Relaxed surfaces of Se5Sb4Te (R3m)

Miller indices refer to the conventional cell with roughly a = 4.1 Å, c = 58.6 Å. A slab's termination, or an adsorbate's site, needn't be the most stable one. Unless it was free, the lattice is the bulk crystal's, which may come from another functional.

A (0001) slab (4 Sb, 5 Se and 1 Te atoms), relaxed in r2SCAN+rVV10 with the first 4 atoms held:
10
Lattice="4.0729 0 0 -2.0364 3.5272 0 0 0 31.0603" pbc="T T F"
Sb 0 0 12.36
Te 0 2.351 14.145
Se 2.036 1.176 17.15
Sb 0 0 18.681
Se 0 0 7.151
Sb 0 2.351 8.657
Se 2.036 1.176 10.512
Se 0 2.351 20.528
Sb 2.036 1.176 22.395
Se 0 0 23.909

A (11-20) slab (24 Sb, 30 Se and 6 Te atoms), relaxed in r2SCAN+rVV10 with the first 20 atoms held:
60
Lattice="7.0544 0 0 2.3515 19.5769 0 0 0 24.4622" pbc="T T F"
Sb 2.351 1.834 11.213
Te 4.703 3.62 11.213
Se 7.054 6.624 11.213
Sb 2.351 8.156 11.213
Se 4.703 10.002 11.213
Sb 7.054 11.875 11.213
Se 2.351 13.395 11.213
Se 4.703 16.192 11.213
Sb 7.054 17.705 11.213
Se 2.351 19.55 11.213
Sb 5.879 1.834 13.249
Te 1.176 3.62 13.249
Se 3.527 6.624 13.249
Sb 5.879 8.156 13.249
Se 8.23 10.002 13.249
Sb 3.527 11.875 13.249
Se 5.879 13.395 13.249
Se 8.23 16.192 13.249
Sb 3.527 17.705 13.249
Se 5.879 19.55 13.249
Te 4.89 3.364 6.855
Sb 2.567 1.776 6.994
Se 4.668 9.974 7.147
Se 2.443 13.248 7.137
Se 4.512 16.235 7.126
Sb 6.692 17.579 7.131
Se 9.34 19.511 7.115
Se 6.9 6.679 7.159
Sb 2.024 8.038 7.17
Sb 7.315 11.905 7.168
Se 5.794 19.545 8.78
Sb 6.018 1.744 8.902
Te 1.318 3.471 8.93
Sb 5.654 8.229 8.932
Se 8.195 9.973 8.874
Sb 3.699 11.746 8.94
Sb 3.27 17.795 8.907
Se 3.341 6.655 9.002
Se 6.005 13.302 9.003
Se 8.011 16.236 8.993
Te 4.845 3.471 15.533
Se 6.868 6.655 15.46
Sb 2.127 8.229 15.53
Sb 7.227 11.746 15.522
Se 2.478 13.302 15.459
Se 4.484 16.236 15.469
Sb 2.491 1.744 15.56
Se 4.668 9.973 15.588
Sb 6.797 17.795 15.555
Se 9.322 19.545 15.682
Se 3.373 6.679 17.303
Sb 5.551 8.038 17.292
Se 8.195 9.974 17.315
Sb 3.787 11.905 17.294
Se 5.97 13.248 17.326
Se 8.039 16.235 17.336
Sb 3.165 17.579 17.331
Se 5.813 19.511 17.347
Sb 6.094 1.776 17.468
Te 1.363 3.364 17.607

A (0001) slab (4 Sb, 5 Se and 1 Te atoms), relaxed in r2SCAN+rVV10 with the first 4 atoms held:
10
Lattice="4.0729 0 0 -2.0364 3.5272 0 0 0 30.8525" pbc="T T F"
Sb 0 0 12.39
Se 0 2.351 13.911
Se 2.036 1.176 16.707
Sb 0 0 18.22
Se 0 0 7.158
Sb 0 2.351 8.675
Se 2.036 1.176 10.541
Se 0 2.351 20.073
Sb 2.036 1.176 21.922
Te 0 0 23.706

A (1 0 -1 10) slab (16 Sb, 20 Se and 4 Te atoms), relaxed in r2SCAN+rVV10 with the first 20 atoms held:
40
Lattice="4.0729 0 0 0 22.8362 0 0 0 23.8973" pbc="T T F"
Se 2.036 7.495 10.164
Se 0 18.723 10.278
Sb 0 9.413 10.383
Se 2.036 11.601 10.441
Sb 0 13.812 10.485
Sb 2.036 20.626 10.507
Sb 2.036 2.178 10.614
Se 0 22.813 10.564
Te 0 4.314 10.703
Se 2.036 15.721 10.71
Se 0 9.311 13.188
Se 2.036 20.539 13.302
Sb 2.036 11.229 13.407
Se 0 13.417 13.465
Sb 2.036 15.628 13.508
Sb 0 22.442 13.53
Se 2.036 1.793 13.588
Sb 0 3.994 13.638
Te 2.036 6.13 13.727
Se 0 17.537 13.733
Se 0 5.609 7.374
Sb 2.036 7.321 7.488
Se 0 9.812 7.538
Se 2.036 16.808 7.479
Sb 0 18.515 7.594
Sb 2.036 11.763 7.727
Se 2.036 20.927 7.653
Sb 0 0.043 7.831
Te 2.036 2.328 7.795
Se 0 13.826 7.903
Se 2.036 11.187 15.986
Se 0 22.432 16.116
Sb 0 13.277 16.182
Sb 2.036 1.67 16.313
Se 2.036 15.191 16.374
Sb 0 17.695 16.426
Se 0 3.612 16.492
Sb 2.036 6.225 16.615
Se 2.036 19.388 16.579
Te 0 8.177 16.789

A (10-17) slab (16 Sb, 20 Se and 4 Te atoms), relaxed in r2SCAN+rVV10 with the first 16 atoms held:
40
Lattice="4.0729 0 0 -2.0364 21.2366 0 0 0 27.2863" pbc="T T F"
Se 0 17.111 11.258
Sb 2.036 19.282 11.62
Se 0 3.373 11.932
Te 2.036 0.148 12.012
Sb 2.036 5.24 12.422
Se 0 7.398 12.79
Sb 2.036 9.58 13.149
Se 0 11.437 13.643
Se 2.036 14.471 13.643
Sb 0 16.321 14.141
Se 2.036 18.478 14.509
Sb 0 20.649 14.872
Se 2.036 4.74 15.183
Te 0 1.515 15.264
Sb 0 6.607 15.674
Se 2.036 8.765 16.042
Se 2.036 11.406 7.432
Sb 0 13.087 7.74
Se 2.036 15.542 8.084
Sb 0 17.515 8.575
Te 2.036 19.772 8.83
Se 2.036 1.909 8.9
Sb 0 3.586 9.256
Se 2.036 6.048 9.661
Sb 0 7.948 10.12
Se 0 12.98 10.425
Se 2.036 9.97 10.615
Sb 2.036 14.845 10.787
Sb 0 11.024 16.476
Se 0 15.948 16.686
Se 2.036 12.889 16.874
Sb 2.036 17.972 17.193
Se 0 19.867 17.644
Sb 0 1.194 18.136
Se 0 6.236 18.241
Te 2.036 3.101 18.589
Sb 2.036 8.267 18.695
Se 0 10.182 19.191
Sb 2.036 12.697 19.555
Se 0 14.357 19.907
